Relaxed structures from a DFT study of CNH2 adsorbed on Mo(321)

They can include metastable forms and reference structures, such as a clean host or a free molecule. Learned potentials proposed many of the starting structures, and made any amorphous part.

A slab (CH2Mo66N), relaxed in rev-vdW-DF2 with the first 30 atoms held:
70
Lattice="9.9571 0 0 -1.9914 11.1768 0 0 0 22.5" pbc="T T F"
Mo 0 0 6
Mo 7.966 1.863 6
Mo 5.974 3.726 6
Mo 3.983 5.588 6
Mo 1.991 7.451 6
Mo 0 9.314 6
Mo 2.987 0.532 6.841
Mo 0.996 2.395 6.841
Mo 8.961 4.258 6.841
Mo 6.97 6.121 6.841
Mo 4.978 7.983 6.841
Mo 2.987 9.846 6.841
Mo 5.974 1.065 7.683
Mo 3.983 2.927 7.683
Mo 1.991 4.79 7.683
Mo 0 6.653 7.683
Mo 7.966 8.516 7.683
Mo 5.974 10.379 7.683
Mo 8.961 1.597 8.525
Mo 6.97 3.46 8.525
Mo 4.978 5.322 8.525
Mo 2.987 7.185 8.525
Mo 0.996 9.048 8.525
Mo -0.996 10.911 8.525
Mo 3.983 0.266 9.366
Mo 1.991 2.129 9.366
Mo 0 3.992 9.366
Mo 7.966 5.854 9.366
Mo 5.974 7.717 9.366
Mo 3.983 9.58 9.366
Mo 6.99 0.795 10.216
Mo 4.999 2.647 10.217
Mo 3.01 4.51 10.212
Mo 1.01 6.384 10.223
Mo -0.988 8.244 10.184
Mo 6.989 10.1 10.22
Mo 0.033 1.306 11.069
Mo 8.006 3.168 11.07
Mo 6.018 5.025 11.065
Mo 4.03 6.902 11.066
Mo 2.026 8.748 11.073
Mo 0.036 10.617 11.072
Mo 3.024 1.837 11.909
Mo 1.022 3.695 11.917
Mo -0.948 5.578 11.903
Mo 7.002 7.439 11.904
Mo 5.03 9.313 11.886
Mo 3.022 11.139 11.916
Mo 7.99 0.528 12.778
Mo 6.007 2.374 12.77
Mo 4.027 4.233 12.781
Mo 2.077 6.053 12.757
Mo -0.012 7.984 12.777
Mo 7.994 9.839 12.78
Mo 0.962 1.072 13.488
Mo 8.931 2.962 13.494
Mo 6.985 4.786 13.485
Mo 4.969 6.674 13.465
Mo 2.926 8.475 13.54
Mo 0.958 10.455 13.52
Mo 3.958 1.567 14.232
Mo 1.942 3.423 14.231
Mo 7.834 7.174 14.222
Mo 5.912 9.03 14.222
Mo 3.948 10.864 14.226
Mo 0.101 5.394 14.301
C 1.269 7.378 14.37
N 0.956 6.941 15.713
H 0.343 7.576 16.235
H 1.778 6.685 16.273

A slab (CH2Mo66N), relaxed in rev-vdW-DF2 with the first 30 atoms held:
70
Lattice="9.9571 0 0 -1.9914 11.1768 0 0 0 22.5" pbc="T T F"
Mo 0 0 6
Mo 7.966 1.863 6
Mo 5.974 3.726 6
Mo 3.983 5.588 6
Mo 1.991 7.451 6
Mo 0 9.314 6
Mo 2.987 0.532 6.841
Mo 0.996 2.395 6.841
Mo 8.961 4.258 6.841
Mo 6.97 6.121 6.841
Mo 4.978 7.983 6.841
Mo 2.987 9.846 6.841
Mo 5.974 1.065 7.683
Mo 3.983 2.927 7.683
Mo 1.991 4.79 7.683
Mo 0 6.653 7.683
Mo 7.966 8.516 7.683
Mo 5.974 10.379 7.683
Mo 8.961 1.597 8.525
Mo 6.97 3.46 8.525
Mo 4.978 5.322 8.525
Mo 2.987 7.185 8.525
Mo 0.996 9.048 8.525
Mo -0.996 10.911 8.525
Mo 3.983 0.266 9.366
Mo 1.991 2.129 9.366
Mo 0 3.992 9.366
Mo 7.966 5.854 9.366
Mo 5.974 7.717 9.366
Mo 3.983 9.58 9.366
Mo 6.986 0.789 10.211
Mo 4.996 2.657 10.217
Mo 3.003 4.523 10.229
Mo 1.009 6.37 10.188
Mo -0.974 8.236 10.224
Mo 6.992 10.107 10.207
Mo 0.038 1.302 11.063
Mo 7.999 3.165 11.062
Mo 6.012 5.04 11.079
Mo 4.019 6.902 11.081
Mo 2.024 8.746 11.07
Mo 0.045 10.617 11.073
Mo 3.029 1.834 11.9
Mo 1.03 3.683 11.901
Mo -0.95 5.561 11.905
Mo 7.041 7.434 11.875
Mo 5.031 9.277 11.913
Mo 3.033 11.156 11.911
Mo 8.001 0.51 12.759
Mo 6.003 2.391 12.771
Mo 4.016 4.204 12.783
Mo 2.001 6.102 12.814
Mo 0.042 7.973 12.765
Mo 8.001 9.828 12.771
Mo 0.963 1.083 13.488
Mo 8.925 2.929 13.484
Mo 6.954 4.795 13.488
Mo 4.959 6.65 13.548
Mo 0.96 10.427 13.503
Mo 2.968 8.641 13.565
Mo 3.969 1.561 14.232
Mo 1.951 3.398 14.216
Mo -0.062 5.258 14.223
Mo 7.929 7.168 14.204
Mo 5.991 9.025 14.217
Mo 3.998 10.946 14.241
C 3.122 6.663 14.507
N 2.666 7.461 15.564
H 1.681 7.381 15.845
H 3.31 7.683 16.328
